Relaxed structures: AlP/In0.4375Ga0.5625As on GaAs(001)

Each layer is strained to the substrate's lattice, and an alloy is one quasirandom cell.

A superlattice of the two layers (Al24As24Ga14In10P24), relaxed in r2SCAN:
96
Lattice="7.9917 0 0 0 7.9917 0 0 0 33.871" pbc="T T T"
Al 7.978 4.01 0.624
Al 7.978 7.975 0.63
Al 4.008 4.01 0.672
Al 4.008 7.975 0.676
P 1.986 3.997 1.955
P 6.005 4.013 1.983
P 1.986 7.988 1.958
P 6.004 7.972 1.987
Al 1.992 1.998 3.279
Al 5.999 1.997 3.285
Al 1.991 5.992 3.286
Al 5.999 5.992 3.315
P 0.001 1.997 4.606
P 3.994 1.997 4.598
P 0.007 5.992 4.619
P 3.988 5.992 4.611
Al 0.002 0.001 5.927
Al 3.993 0.001 5.927
Al 0.002 3.992 5.928
Al 3.993 3.992 5.927
P 1.995 0.001 7.247
P 5.997 0 7.244
P 1.995 3.993 7.246
P 5.996 3.994 7.243
Al 1.992 1.997 8.564
Al 6 1.997 8.564
Al 1.992 5.992 8.564
Al 6 5.992 8.564
P 0.002 1.998 9.896
P 3.994 1.998 9.863
P 0.001 5.992 9.899
P 3.995 5.992 9.867
Al 0.003 0.002 11.221
Al 3.994 0.002 11.176
Al 0.003 3.993 11.226
Al 3.994 3.993 11.179
P 2.023 0.002 12.522
P 5.969 0.007 12.509
P 2.025 3.993 12.528
P 5.968 3.989 12.515
Al 2.034 1.994 13.85
Al 5.958 1.995 13.842
Al 2.036 5.997 13.841
Al 5.961 5.997 13.812
P 7.979 5.995 15.035
P 7.989 1.996 15.064
P 3.999 1.99 15.24
P 4.016 6.002 15.211
Ga 4.01 4.009 16.555
In 7.968 4.008 16.581
Ga 4.012 7.977 16.593
In 7.969 7.978 16.585
As 2.103 4.075 18.045
As 5.879 3.993 18.12
As 2.087 7.912 18.078
As 5.9 0.006 18.154
Ga 2.051 5.978 19.545
Ga 5.944 5.98 19.546
In 2.042 2.014 19.601
Ga 5.933 2.016 19.564
As 7.99 5.915 20.899
As 7.871 2.092 21.027
As 4.001 5.993 21.033
As 4.106 1.994 21.162
Ga 4.023 4.033 22.499
Ga 7.943 4.044 22.481
Ga 4.039 7.95 22.507
In 7.955 7.96 22.51
As 1.998 4.002 23.846
As 2.111 0.004 23.95
As 5.972 4.103 23.97
As 5.884 7.893 24.073
In 2.08 2.033 25.547
In 2.065 5.968 25.544
Ga 5.932 5.971 25.544
In 5.934 2.029 25.554
As 7.889 5.987 26.946
As 0.013 2.002 27.072
As 4.106 5.968 27.181
As 4.007 2.016 27.31
In 7.953 4.037 28.638
In 7.954 7.947 28.625
Ga 4.042 4.032 28.691
Ga 4.042 7.949 28.652
As 2.082 4.113 30.117
As 2.089 7.871 30.099
As 5.917 3.998 30.249
As 5.911 7.988 30.23
In 2.024 1.992 31.596
Ga 2.037 5.996 31.641
Ga 5.953 1.993 31.657
Ga 5.964 5.997 31.657
As 0.007 5.997 33.041
As 7.908 1.993 33.114
As 3.996 5.995 33.112
As 4.067 1.995 33.184
